Relaxed structures from a DFT study of a vacancy of S beside a vacancy of S across the layer in free-standing monolayer GeS (puckered)

They can include metastable forms and reference structures, such as a clean host or a free molecule. Learned potentials proposed many of the starting structures, and made any amorphous part.

A slab (Ge50S48, charge +2), relaxed in r2SCAN+rVV10:
98
Lattice="17.6653 0 0 0 23.0312 0 0 0 19" pbc="T T F"
Ge 3.491 22.92 7.987
Ge 6.992 0.043 8.062
Ge 10.57 0.115 8.104
Ge 10.541 4.636 8.146
Ge 6.957 4.658 8.112
Ge 3.548 18.295 8.146
Ge 17.655 18.285 8.127
Ge 7.079 18.378 8.137
Ge 10.627 18.429 8.134
Ge 14.163 18.363 8.122
Ge 14.161 0.271 8.204
Ge 3.289 4.887 8.211
Ge 10.678 9.011 8.239
Ge 7.074 9.14 8.19
Ge 3.542 13.707 8.191
Ge 7.12 13.686 8.181
Ge 10.636 13.668 8.193
Ge 14.124 13.681 8.214
Ge 17.649 13.7 8.213
S 5.025 3.143 8.349
Ge 14.259 4.631 8.258
Ge 14.199 8.98 8.287
Ge 17.634 9.1 8.314
Ge 3.489 9.17 8.253
S 1.771 21.247 8.326
Ge 0.223 22.93 8.343
S 8.735 3.023 8.398
S 12.404 3.05 8.421
S 5.251 21.411 8.407
S 8.804 21.518 8.408
S 12.457 21.632 8.446
S 16.299 3.002 8.507
S 5.265 7.531 8.485
S 8.836 7.482 8.492
S 8.877 12.05 8.522
S 1.763 12.104 8.54
S 5.327 12.104 8.513
S 1.762 16.708 8.475
S 5.333 16.734 8.477
S 15.883 16.721 8.48
S 8.873 16.821 8.491
S 12.385 16.82 8.498
S 16 21.702 8.52
S 12.453 7.32 8.583
S 12.383 12.052 8.553
S 15.891 12.088 8.56
S 15.961 7.369 8.655
S 1.747 7.538 8.681
Ge 0.83 3.777 9.126
Ge 0.978 1.443 10.152
S 3.188 0.77 10.273
S 6.847 0.787 10.348
S 10.513 0.776 10.415
S 17.658 19.071 10.436
S 7.072 19.162 10.428
S 14.181 19.222 10.408
S 10.637 19.254 10.412
S 14.157 0.949 10.537
S 7.004 5.219 10.458
S 10.559 5.177 10.508
S 3.484 5.287 10.532
S 10.637 9.693 10.534
S 7.075 9.774 10.503
S 3.555 14.429 10.49
S 7.115 14.438 10.47
S 14.119 14.443 10.506
S 17.658 14.431 10.513
S 10.622 14.455 10.477
S 3.542 19.036 10.457
Ge 5.048 2.426 10.625
S 14.264 4.975 10.63
S 14.153 9.738 10.563
S 17.663 9.831 10.593
S 3.556 9.856 10.55
Ge 8.666 2.349 10.711
Ge 12.207 2.444 10.747
Ge 1.787 20.624 10.708
Ge 5.273 20.706 10.734
Ge 8.819 20.815 10.719
Ge 12.406 20.842 10.738
Ge 15.821 2.58 10.775
Ge 8.789 6.826 10.805
Ge 5.313 6.884 10.794
Ge 8.877 11.346 10.822
Ge 5.346 11.45 10.826
Ge 1.776 16.026 10.797
Ge 5.338 16.034 10.787
Ge 15.887 16.039 10.801
Ge 8.864 16.066 10.79
Ge 12.372 16.067 10.802
Ge 15.973 20.704 10.825
S 0.175 5.17 10.871
Ge 12.376 6.689 10.874
Ge 15.966 6.708 10.94
Ge 12.379 11.344 10.853
Ge 15.872 11.417 10.872
Ge 1.773 11.465 10.856
Ge 1.822 6.946 11.013

A slab (Ge50S48, charge +2), relaxed in r2SCAN+rVV10:
98
Lattice="17.6653 0 0 0 23.0312 0 0 0 19" pbc="T T F"
Ge 3.487 22.953 7.994
Ge 6.996 0.07 8.07
Ge 10.576 0.128 8.116
Ge 6.988 4.653 8.128
Ge 3.543 18.298 8.109
Ge 17.656 18.275 8.082
Ge 7.073 18.387 8.11
Ge 10.619 18.433 8.107
Ge 14.16 18.355 8.08
Ge 14.153 0.253 8.195
Ge 10.574 4.62 8.171
Ge 3.344 4.917 8.201
Ge 10.661 9.021 8.226
Ge 3.483 9.149 8.249
Ge 7.074 9.107 8.188
Ge 3.543 13.699 8.171
Ge 7.107 13.686 8.164
Ge 10.623 13.669 8.175
Ge 14.117 13.68 8.188
Ge 17.65 13.694 8.187
Ge 14.262 4.624 8.29
Ge 14.181 9.011 8.271
Ge 17.636 9.112 8.295
S 1.767 21.269 8.302
Ge 0.214 22.938 8.332
S 8.759 3.013 8.416
S 5.042 3.145 8.352
S 1.765 16.703 8.435
S 5.328 16.744 8.448
S 15.881 16.714 8.436
S 5.247 21.441 8.401
S 8.804 21.539 8.407
S 12.447 21.616 8.425
S 12.435 3.025 8.465
S 16.268 2.958 8.538
S 5.256 7.499 8.487
S 8.837 7.461 8.502
S 1.765 12.101 8.525
S 5.322 12.096 8.503
S 8.861 12.056 8.512
S 12.373 12.057 8.537
S 15.887 12.09 8.541
S 8.863 16.825 8.462
S 12.377 16.819 8.463
S 16.008 21.693 8.468
S 12.435 7.36 8.574
S 15.951 7.405 8.629
S 1.735 7.529 8.674
Ge 0.792 3.829 9.046
Ge 0.975 1.506 10.079
S 3.161 0.771 10.294
S 6.852 0.797 10.361
S 10.541 0.772 10.436
S 3.535 19.044 10.421
S 17.659 19.057 10.392
S 7.065 19.169 10.404
S 10.63 19.244 10.388
S 14.185 19.212 10.368
S 14.196 0.855 10.544
S 7.007 5.203 10.476
S 10.579 5.169 10.52
S 3.466 5.264 10.53
S 10.622 9.712 10.521
S 3.55 9.845 10.542
S 7.066 9.758 10.495
S 3.553 14.436 10.466
S 7.105 14.449 10.452
S 14.115 14.449 10.478
S 17.657 14.436 10.484
S 10.613 14.465 10.456
Ge 5.049 2.432 10.63
S 14.23 5.07 10.629
S 14.146 9.756 10.554
S 17.66 9.84 10.577
Ge 8.691 2.35 10.73
Ge 1.777 20.616 10.685
Ge 5.267 20.712 10.72
Ge 8.818 20.811 10.711
Ge 12.404 20.826 10.715
Ge 12.266 2.417 10.786
Ge 15.969 2.355 10.783
S 0.136 5.17 10.841
Ge 8.807 6.808 10.817
Ge 5.304 6.861 10.801
Ge 8.86 11.347 10.812
Ge 5.34 11.436 10.815
Ge 12.367 11.359 10.842
Ge 1.774 11.464 10.843
Ge 1.774 16.031 10.762
Ge 5.33 16.044 10.761
Ge 15.885 16.044 10.762
Ge 8.855 16.077 10.765
Ge 12.367 16.074 10.772
Ge 15.976 20.687 10.79
Ge 12.383 6.73 10.881
Ge 15.953 6.753 10.919
Ge 15.871 11.429 10.856
Ge 1.795 6.927 11.006

A slab (Ge50S48, charge +2, net moment 2 μB), relaxed in r2SCAN+rVV10:
98
Lattice="17.6653 0 0 0 23.0312 0 0 0 19" pbc="T T F"
Ge 0.155 22.894 7.931
Ge 17.645 18.303 8.146
Ge 3.459 22.962 8.081
Ge 6.991 0.07 8.16
Ge 10.607 0.092 8.19
Ge 14.212 0.121 8.208
Ge 6.939 4.573 8.18
Ge 10.605 4.561 8.215
Ge 3.236 4.874 8.224
Ge 7.076 9.112 8.247
Ge 3.543 18.327 8.174
Ge 7.064 18.391 8.206
Ge 10.609 18.427 8.209
Ge 14.15 18.385 8.191
Ge 14.301 4.616 8.321
Ge 10.637 9.044 8.263
Ge 14.185 9.037 8.305
Ge 3.488 9.138 8.299
Ge 17.655 9.115 8.32
Ge 3.543 13.738 8.25
Ge 7.095 13.72 8.257
Ge 10.619 13.702 8.262
Ge 14.118 13.719 8.267
Ge 17.653 13.737 8.259
S 1.78 21.24 8.267
S 5 3.089 8.441
S 8.765 2.981 8.499
S 12.469 3.002 8.543
S 1.771 16.732 8.512
S 15.865 16.733 8.528
S 5.255 21.456 8.487
S 8.805 21.548 8.504
S 15.991 21.545 8.516
S 12.422 21.555 8.504
S 16.269 3.009 8.595
S 12.412 7.42 8.603
S 5.278 7.523 8.556
S 8.831 7.472 8.563
S 1.77 12.144 8.592
S 5.321 12.135 8.584
S 8.854 12.11 8.596
S 12.367 12.098 8.609
S 15.887 12.131 8.605
S 5.33 16.766 8.558
S 8.85 16.835 8.575
S 12.363 16.834 8.574
S 15.954 7.432 8.655
S 1.742 7.523 8.726
Ge 0.824 3.745 9.133
Ge 0.853 1.368 9.935
S 3.099 0.717 10.368
S 6.86 0.794 10.441
S 17.66 19.059 10.435
S 10.575 0.76 10.494
S 14.246 0.759 10.536
S 7.005 5.179 10.511
S 10.594 5.167 10.544
S 3.548 14.468 10.547
S 10.607 14.486 10.549
S 3.515 19.102 10.469
S 7.056 19.196 10.486
S 10.609 19.248 10.482
S 14.168 19.201 10.477
S 14.211 5.144 10.644
S 3.467 5.275 10.552
S 10.613 9.746 10.562
S 7.073 9.793 10.554
S 14.148 9.777 10.597
S 0 9.856 10.607
S 3.549 9.858 10.592
S 7.094 14.474 10.55
S 14.113 14.471 10.56
S 17.659 14.469 10.555
Ge 1.73 20.696 10.632
Ge 4.971 2.374 10.713
Ge 8.717 2.323 10.808
Ge 16.088 2.254 10.849
Ge 1.769 16.074 10.838
Ge 15.888 16.075 10.849
Ge 5.244 20.743 10.797
Ge 15.983 20.721 10.811
Ge 8.813 20.813 10.799
Ge 12.408 20.816 10.799
Ge 12.386 2.34 10.851
S 0.144 5.152 10.892
Ge 5.303 6.84 10.855
Ge 8.807 6.764 10.862
Ge 12.382 6.757 10.908
Ge 5.331 11.439 10.889
Ge 8.858 11.366 10.891
Ge 12.369 11.366 10.906
Ge 15.881 11.438 10.914
Ge 1.773 11.471 10.903
Ge 5.315 16.066 10.865
Ge 8.847 16.079 10.872
Ge 12.369 16.084 10.876
Ge 15.973 6.759 10.95
Ge 1.788 6.904 11.069

A slab (Ge50S48), relaxed in r2SCAN+rVV10:
98
Lattice="17.6653 0 0 0 23.0312 0 0 0 19" pbc="T T F"
Ge 0.135 22.88 7.826
Ge 17.639 18.319 8.194
Ge 3.548 18.355 8.236
Ge 6.994 0.085 8.296
Ge 10.614 0.072 8.311
Ge 14.235 0.051 8.307
Ge 6.92 4.525 8.345
Ge 3.548 13.739 8.312
Ge 7.091 13.732 8.325
Ge 10.615 13.716 8.327
Ge 14.115 13.726 8.325
Ge 17.657 13.739 8.315
Ge 7.061 18.415 8.282
Ge 10.594 18.447 8.289
Ge 14.137 18.407 8.263
S 1.784 21.233 8.286
Ge 3.415 23.012 8.262
Ge 10.634 4.533 8.377
Ge 3.208 4.801 8.354
Ge 10.63 9.045 8.378
Ge 14.195 9.027 8.413
Ge -0.001 9.088 8.422
Ge 3.494 9.106 8.412
Ge 7.083 9.102 8.373
Ge 14.34 4.568 8.462
S 1.776 16.74 8.533
S 15.858 16.732 8.549
S 4.988 3.023 8.588
S 8.778 2.954 8.621
S 1.771 12.14 8.643
S 5.319 12.125 8.637
S 8.851 12.11 8.649
S 5.323 16.768 8.595
S 8.838 16.821 8.601
S 12.355 16.829 8.602
S 5.242 21.479 8.56
S 8.8 21.52 8.58
S 12.411 21.494 8.567
S 15.997 21.468 8.567
S 12.496 2.969 8.673
S 12.411 7.429 8.705
S 5.29 7.511 8.683
S 8.834 7.457 8.679
S 12.368 12.095 8.657
S 15.89 12.132 8.653
S 16.27 2.988 8.751
S 15.964 7.424 8.766
S 1.745 7.498 8.834
Ge 0.874 3.611 9.262
Ge 0.696 1.252 9.97
S 3.048 0.638 10.54
S 17.659 19.028 10.473
S 3.497 19.12 10.521
S 14.165 19.164 10.549
S 6.875 0.747 10.591
S 10.599 0.701 10.623
S 14.276 0.657 10.623
S 3.544 14.474 10.594
S 7.086 14.475 10.608
S 10.604 14.489 10.603
S 14.113 14.479 10.605
S 17.661 14.484 10.594
S 7.041 19.17 10.56
S 10.596 19.195 10.566
Ge 1.698 20.716 10.627
S 7.01 5.157 10.662
S 10.614 5.16 10.695
S 3.477 5.26 10.675
S 7.078 9.818 10.662
S 10.613 9.773 10.663
S 14.154 9.8 10.687
S 0.004 9.872 10.691
S 3.547 9.869 10.683
Ge 4.923 2.278 10.848
S 14.211 5.167 10.771
Ge 1.771 16.099 10.85
Ge 15.982 20.715 10.84
Ge 5.242 20.755 10.849
Ge 8.745 2.283 10.922
Ge 8.86 11.411 10.947
Ge 5.329 11.466 10.942
Ge 5.312 16.086 10.891
Ge 8.841 16.105 10.893
Ge 12.363 16.108 10.895
Ge 15.884 16.098 10.86
Ge 8.808 20.794 10.865
Ge 12.397 20.788 10.856
Ge 12.467 2.238 10.965
Ge 16.118 2.228 11.047
S 0.156 5.117 10.999
Ge 5.303 6.822 10.974
Ge 8.816 6.751 10.975
Ge 12.396 6.775 11.011
Ge 12.372 11.401 10.954
Ge 1.775 11.489 10.953
Ge 15.887 11.462 10.959
Ge 16 6.728 11.067
Ge 1.778 6.856 11.174

A slab (Ge50S48), relaxed in r2SCAN+rVV10:
98
Lattice="17.6653 0 0 0 23.0312 0 0 0 19" pbc="T T F"
Ge 17.458 22.676 7.6
Ge 17.661 18.249 8.048
S 15.782 21.062 8.042
Ge 14.161 22.877 7.991
Ge 14.055 18.309 8.099
Ge 10.577 0.105 8.198
Ge 0.007 13.723 8.243
Ge 14.109 13.71 8.234
Ge 3.497 18.388 8.178
Ge 10.546 18.427 8.19
Ge 7.016 18.465 8.21
Ge 3.232 0.131 8.292
Ge 6.91 0.185 8.292
Ge 10.688 4.516 8.341
Ge 3.574 13.724 8.268
Ge 7.098 13.716 8.269
Ge 10.596 13.71 8.264
Ge 6.908 4.527 8.406
Ge 14.518 4.584 8.403
Ge 10.666 8.989 8.363
Ge 14.213 9.029 8.373
Ge 0.057 9.126 8.434
Ge 3.562 9.113 8.439
Ge 7.135 9.059 8.394
S 1.797 16.686 8.444
S 15.841 16.696 8.403
S 12.307 21.434 8.405
S 12.634 2.976 8.506
Ge 3.181 4.811 8.54
S 5.286 16.824 8.537
S 8.774 16.847 8.537
S 12.27 16.757 8.503
S 1.604 21.387 8.456
S 5.1 21.617 8.521
S 8.735 21.597 8.493
S 8.807 2.951 8.599
S 16.624 3.151 8.577
S 1.794 12.133 8.609
S 5.343 12.108 8.609
S 8.851 12.096 8.61
S 12.356 12.095 8.59
S 15.897 12.125 8.588
S 4.995 3.043 8.731
S 8.885 7.399 8.709
S 12.464 7.389 8.689
S 5.341 7.502 8.757
S 16.007 7.464 8.758
S 1.796 7.543 8.902
Ge 16.897 1.081 9.663
Ge 1.005 3.71 9.68
S 14.606 0.554 10.251
S 17.607 18.953 10.324
S 14.099 19.093 10.382
Ge 15.915 20.656 10.405
S 10.734 0.717 10.503
S 3.553 14.478 10.545
S 7.069 14.498 10.543
S 10.567 14.488 10.541
S 14.096 14.482 10.505
S 17.65 14.488 10.513
S 3.439 19.153 10.465
S 10.545 19.211 10.46
S 6.98 19.266 10.472
S 3.089 0.708 10.603
S 6.919 0.742 10.613
S 10.648 9.769 10.63
S 14.164 9.831 10.637
Ge 12.723 2.187 10.736
S 7.077 5.141 10.725
S 10.712 5.058 10.672
S 14.321 5.113 10.718
S 7.126 9.825 10.668
S 0.019 9.92 10.695
S 3.589 9.917 10.699
Ge 15.864 16.106 10.735
Ge 1.584 20.659 10.738
Ge 12.37 20.757 10.707
S 3.539 5.366 10.843
Ge 1.765 16.097 10.766
Ge 5.301 16.111 10.832
Ge 8.818 16.121 10.829
Ge 12.331 16.098 10.804
Ge 5.158 20.829 10.79
Ge 8.776 20.854 10.769
Ge 8.839 2.271 10.886
Ge 8.903 11.416 10.915
Ge 12.38 11.421 10.895
Ge 1.802 11.536 10.933
Ge 5.387 11.494 10.926
Ge 15.884 11.506 10.908
Ge 4.98 2.271 10.979
Ge 8.917 6.684 10.999
Ge 12.482 6.678 10.983
Ge 15.967 6.843 11.074
Ge 5.409 6.866 11.064
S 0.179 5.355 11.161
Ge 1.872 7.042 11.271
Ge 1.023 1.841 11.4

A slab (Ge50S48), relaxed in r2SCAN+rVV10:
98
Lattice="17.6653 0 0 0 23.0312 0 0 0 19" pbc="T T F"
Ge 0.455 0.235 7.719
Ge 3.381 4.059 8.083
Ge 3.684 0.017 8.151
Ge 7.075 4.531 8.288
Ge 3.559 18.439 8.323
Ge 17.641 18.399 8.295
S 1.882 21.459 8.291
Ge 3.449 9.081 8.408
Ge 7.013 9.14 8.417
Ge 17.659 13.747 8.436
Ge 3.521 13.773 8.412
Ge 7.115 18.446 8.449
Ge 14.207 18.436 8.418
Ge 7.158 22.943 8.35
S 5.38 2.844 8.488
Ge 10.589 4.569 8.474
Ge 10.601 9.134 8.481
Ge 14.152 9.085 8.513
Ge 17.635 9.073 8.484
Ge 14.142 13.744 8.477
Ge 7.072 13.799 8.455
Ge 10.623 13.775 8.481
Ge 10.658 18.451 8.482
Ge 10.636 23.016 8.484
Ge 14.152 4.526 8.609
S 5.25 7.508 8.647
S 5.411 21.337 8.614
Ge 14.093 0.26 8.705
S 8.847 2.939 8.688
S 8.801 7.547 8.727
S 1.763 12.16 8.746
S 5.298 12.189 8.74
S 1.759 16.847 8.651
S 5.317 16.846 8.715
S 15.918 16.79 8.711
S 15.839 2.821 8.845
Ge 0.149 4.128 8.804
S 1.704 7.461 8.756
S 12.359 7.509 8.82
S 15.891 7.458 8.842
S 12.371 12.148 8.8
S 15.902 12.142 8.786
S 8.837 12.187 8.781
S 8.888 16.829 8.757
S 12.451 16.858 8.779
S 8.931 21.352 8.754
S 12.47 21.46 8.801
Ge 1.813 2.145 8.93
S 12.348 2.959 8.863
S 16.381 22.492 9.426
S 3.267 0.862 10.372
S 3.438 4.963 10.38
S 7 0.62 10.632
S 7 5.165 10.603
S 0.064 19.256 10.551
S 3.488 19.254 10.589
S 3.519 9.82 10.705
S 7.025 9.832 10.724
S 0.025 14.507 10.723
S 3.523 14.538 10.694
S 7.066 14.538 10.744
S 14.295 19.28 10.699
Ge 1.79 20.953 10.655
S 10.545 0.682 10.79
Ge 16.263 1.508 10.798
Ge 5.187 2.271 10.805
S 10.525 5.256 10.776
S 0.006 9.824 10.776
S 10.572 9.833 10.779
S 14.133 9.832 10.802
S 10.638 14.525 10.767
S 14.17 14.49 10.767
S 7.086 19.11 10.757
S 10.681 19.11 10.784
S 17.625 5.108 10.942
S 14.105 5.207 10.9
Ge 5.118 6.624 10.875
Ge 5.329 20.785 10.917
S 13.967 0.713 11.03
Ge 8.723 2.252 10.997
Ge 1.836 6.613 11.015
Ge 8.706 6.825 11.013
Ge 1.776 11.43 11.044
Ge 5.262 11.438 11.028
Ge 1.769 16.147 10.971
Ge 5.291 16.146 11.012
Ge 15.933 16.104 11.022
Ge 12.32 6.834 11.127
Ge 8.792 11.436 11.066
Ge 12.357 11.434 11.094
Ge 15.914 11.433 11.089
Ge 8.855 16.137 11.051
Ge 12.42 16.113 11.075
Ge 8.877 20.707 11.063
Ge 12.421 20.775 11.081
Ge 12.223 2.374 11.192
Ge 15.913 6.795 11.152
Ge 16.068 20.734 11.281

A slab (Ge50S48), relaxed in r2SCAN+rVV10:
98
Lattice="17.6653 0 0 0 23.0312 0 0 0 19" pbc="T T F"
Ge 17.608 22.789 7.783
Ge 3.544 4.357 8.184
Ge 3.446 23.003 8.233
Ge 7.059 23.011 8.304
S 16.099 3.046 8.396
Ge 7.181 4.583 8.353
Ge 3.485 18.329 8.382
Ge 17.632 18.35 8.424
Ge 7.006 18.379 8.429
Ge 10.575 22.958 8.356
Ge 14.094 0.058 8.509
S 5.429 2.953 8.525
Ge 10.682 4.531 8.492
Ge 3.48 9.116 8.513
Ge 7.053 9.141 8.517
Ge 3.503 13.738 8.514
Ge 7.045 13.754 8.525
Ge 10.574 13.774 8.544
Ge 17.629 13.751 8.531
Ge 10.563 18.438 8.483
Ge 14.119 18.438 8.487
S 1.714 21.41 8.533
Ge 14.144 4.562 8.58
Ge 10.618 9.133 8.553
Ge 14.135 9.101 8.56
Ge 17.628 9.123 8.573
Ge 14.104 13.771 8.551
S 5.22 21.447 8.576
S 8.773 21.356 8.638
S 8.899 2.937 8.687
S 5.271 7.519 8.749
S 1.728 16.735 8.745
S 12.341 21.365 8.654
S 15.898 21.43 8.66
S 12.438 2.926 8.825
S 8.834 7.54 8.81
S 1.729 12.14 8.839
S 5.28 12.138 8.826
S 5.25 16.755 8.769
S 8.785 16.808 8.789
S 12.349 16.841 8.822
S 15.86 16.785 8.794
Ge 2.034 2.379 8.891
Ge 0.241 4.425 8.893
S 1.709 7.507 8.855
S 12.373 7.504 8.87
S 15.897 7.482 8.897
S 8.816 12.153 8.853
S 12.337 12.166 8.866
S 15.864 12.155 8.869
Ge 17.45 1.694 9.839
S 3.228 0.993 10.418
S 3.464 5.038 10.517
S 6.989 0.641 10.601
S 3.457 19.168 10.647
S 10.56 0.577 10.662
S 7.06 5.167 10.685
S 17.663 19.125 10.692
S 6.959 19.176 10.698
S 14.196 0.559 10.764
Ge 5.254 2.318 10.827
S 10.585 5.188 10.81
S 3.514 9.819 10.81
S 7.037 9.808 10.825
S 3.501 14.466 10.803
S 7.032 14.491 10.812
S 10.565 14.532 10.826
S 14.1 14.514 10.836
S 17.637 14.488 10.82
S 10.554 19.17 10.75
S 14.151 19.225 10.763
S 14.159 5.154 10.894
S 10.583 9.824 10.853
S 14.112 9.841 10.852
S 17.643 9.832 10.867
Ge 1.702 20.77 10.885
Ge 5.205 20.797 10.904
Ge 8.832 2.192 10.977
Ge 5.208 6.667 10.983
Ge 8.77 20.772 10.969
Ge 12.344 20.847 10.985
Ge 15.938 20.81 10.98
Ge 12.475 2.066 11.116
S 17.61 5.234 11.071
Ge 1.848 6.731 11.125
Ge 8.804 6.79 11.094
Ge 1.757 11.436 11.136
Ge 5.276 11.428 11.12
Ge 8.801 11.423 11.144
Ge 1.745 16.093 11.067
Ge 5.256 16.091 11.08
Ge 8.782 16.134 11.091
Ge 12.338 16.144 11.117
Ge 15.877 16.115 11.103
Ge 12.362 6.758 11.167
Ge 15.831 6.857 11.217
Ge 12.342 11.446 11.157
Ge 15.875 11.449 11.166

A slab (Ge50S48, charge +1, net moment 1 μB), relaxed in r2SCAN+rVV10:
98
Lattice="17.6653 0 0 0 23.0312 0 0 0 19" pbc="T T F"
Ge 0.156 22.912 7.894
Ge 3.464 22.974 8.05
Ge 6.996 0.086 8.129
Ge 3.547 18.315 8.098
Ge 17.645 18.286 8.064
Ge 7.067 18.389 8.131
Ge 10.604 18.425 8.132
Ge 14.144 18.369 8.108
Ge 10.6 0.106 8.157
Ge 14.202 0.126 8.169
Ge 6.948 4.599 8.222
Ge 3.547 13.705 8.213
Ge 7.097 13.696 8.219
Ge 10.619 13.679 8.224
Ge 14.116 13.688 8.226
Ge 17.655 13.702 8.221
S 1.777 21.251 8.193
Ge 10.603 4.588 8.256
Ge 3.25 4.87 8.265
Ge 10.64 9.039 8.308
Ge 14.187 9.026 8.349
Ge 3.49 9.122 8.344
Ge 7.081 9.107 8.29
S 5.006 3.096 8.439
Ge 14.297 4.623 8.355
Ge 17.656 9.101 8.365
S 1.77 16.713 8.42
S 15.868 16.713 8.432
S 5.251 21.457 8.415
S 8.803 21.537 8.429
S 12.424 21.549 8.428
S 15.992 21.55 8.439
S 8.768 2.992 8.486
S 12.471 3.011 8.532
S 5.326 16.746 8.463
S 8.849 16.811 8.474
S 12.363 16.812 8.475
S 16.277 3.013 8.591
S 12.42 7.405 8.642
S 5.279 7.508 8.598
S 8.835 7.459 8.6
S 1.769 12.11 8.572
S 5.321 12.099 8.559
S 8.855 12.075 8.569
S 12.37 12.064 8.583
S 15.889 12.099 8.582
S 15.96 7.419 8.7
S 1.74 7.508 8.775
Ge 0.832 3.742 9.155
Ge 0.859 1.35 9.92
S 3.1 0.692 10.349
S 17.659 19.042 10.35
S 6.862 0.767 10.426
S 3.51 19.087 10.391
S 7.052 19.168 10.413
S 10.609 19.215 10.408
S 14.171 19.179 10.392
S 10.579 0.73 10.477
S 14.25 0.737 10.507
S 3.547 14.465 10.492
S 7.094 14.47 10.497
S 10.608 14.483 10.495
S 14.114 14.471 10.502
S 17.66 14.468 10.499
S 7.009 5.165 10.562
S 10.6 5.152 10.595
S 3.471 5.255 10.594
S 7.074 9.796 10.587
S 10.617 9.751 10.597
S 14.151 9.783 10.627
S 0 9.861 10.638
S 3.549 9.861 10.621
Ge 1.729 20.677 10.55
Ge 4.986 2.348 10.699
S 14.219 5.121 10.682
Ge 1.771 16.079 10.749
Ge 5.251 20.728 10.717
Ge 15.977 20.702 10.724
Ge 8.812 20.8 10.721
Ge 12.4 20.797 10.717
Ge 16.083 2.224 10.826
Ge 8.723 2.308 10.786
Ge 12.379 2.316 10.828
Ge 5.32 16.078 10.774
Ge 8.847 16.1 10.778
Ge 12.364 16.099 10.782
Ge 15.885 16.081 10.756
S 0.146 5.13 10.93
Ge 12.388 6.745 10.944
Ge 5.307 6.828 10.893
Ge 8.812 6.763 10.899
Ge 8.86 11.391 10.874
Ge 12.369 11.389 10.89
Ge 1.775 11.484 10.89
Ge 5.336 11.459 10.873
Ge 15.88 11.454 10.898
Ge 15.975 6.737 10.988
Ge 1.792 6.881 11.106

A slab (Ge50S48), relaxed in HSE06:
98
Lattice="17.7165 0 0 0 23.2662 0 0 0 19" pbc="T T F"
Ge 0.135 23.092 7.823
Ge 17.688 18.499 8.223
Ge 14.274 0.041 8.317
Ge 7.005 0.078 8.31
Ge 10.639 0.069 8.324
Ge 6.927 4.559 8.339
Ge 3.554 13.876 8.34
Ge 7.107 13.866 8.35
Ge 10.644 13.85 8.35
Ge 17.707 13.874 8.342
Ge 3.552 18.54 8.269
Ge 7.078 18.595 8.312
Ge 10.621 18.623 8.316
Ge 14.172 18.582 8.287
S 1.785 21.444 8.299
Ge 3.409 23.23 8.277
Ge 10.666 4.567 8.367
Ge 3.204 4.855 8.356
Ge 10.662 9.13 8.38
Ge 14.239 9.109 8.422
Ge -0.001 9.162 8.431
Ge 3.499 9.192 8.424
Ge 7.103 9.19 8.376
Ge 14.157 13.861 8.35
Ge 14.397 4.602 8.452
S 8.796 2.993 8.614
S 4.98 3.066 8.59
S 1.778 16.922 8.567
S 15.902 16.912 8.578
S 5.333 16.953 8.631
S 8.858 17.002 8.637
S 12.385 17.006 8.634
S 5.251 21.706 8.581
S 12.441 21.725 8.583
S 16.039 21.691 8.583
S 8.819 21.754 8.6
S 12.538 3.008 8.664
S 16.336 3.023 8.746
S 8.86 7.544 8.676
S 12.447 7.512 8.704
S 5.305 7.599 8.683
S 8.873 12.244 8.67
S 12.403 12.232 8.678
S 1.774 12.275 8.666
S 5.33 12.261 8.659
S 15.935 12.265 8.675
S 16.007 7.503 8.779
S 1.753 7.576 8.845
Ge 0.877 3.645 9.268
Ge 0.702 1.267 9.955
S 3.032 0.644 10.545
S 17.707 19.236 10.493
S 3.502 19.334 10.543
S 10.627 0.732 10.624
S 14.321 0.68 10.622
S 6.88 0.779 10.593
S 7.029 5.22 10.648
S 3.549 14.629 10.616
S 7.102 14.627 10.627
S 10.631 14.64 10.619
S 14.153 14.632 10.623
S 17.71 14.638 10.615
S 7.059 19.382 10.578
S 10.623 19.408 10.58
S 14.199 19.37 10.56
Ge 1.698 20.929 10.639
S 10.644 5.216 10.678
S 3.491 5.325 10.672
S 7.097 9.919 10.661
S 10.644 9.875 10.659
S 14.192 9.902 10.689
S 0.003 9.97 10.692
S 3.556 9.97 10.69
Ge 4.913 2.296 10.843
S 14.253 5.219 10.758
Ge 8.764 2.313 10.912
Ge 5.324 16.238 10.917
Ge 1.772 16.254 10.874
Ge 8.863 16.254 10.918
Ge 12.395 16.257 10.917
Ge 15.928 16.252 10.881
Ge 16.019 20.919 10.851
Ge 5.256 20.966 10.864
Ge 8.832 21.007 10.878
Ge 12.43 21 10.864
Ge 16.181 2.247 11.042
Ge 12.511 2.264 10.954
S 0.164 5.157 10.995
Ge 8.843 6.809 10.963
Ge 12.432 6.827 11
Ge 5.322 6.888 10.967
Ge 8.885 11.509 10.955
Ge 12.406 11.5 10.964
Ge 1.776 11.588 10.964
Ge 5.344 11.565 10.953
Ge 15.933 11.559 10.97
Ge 16.05 6.77 11.069
Ge 1.781 6.905 11.177
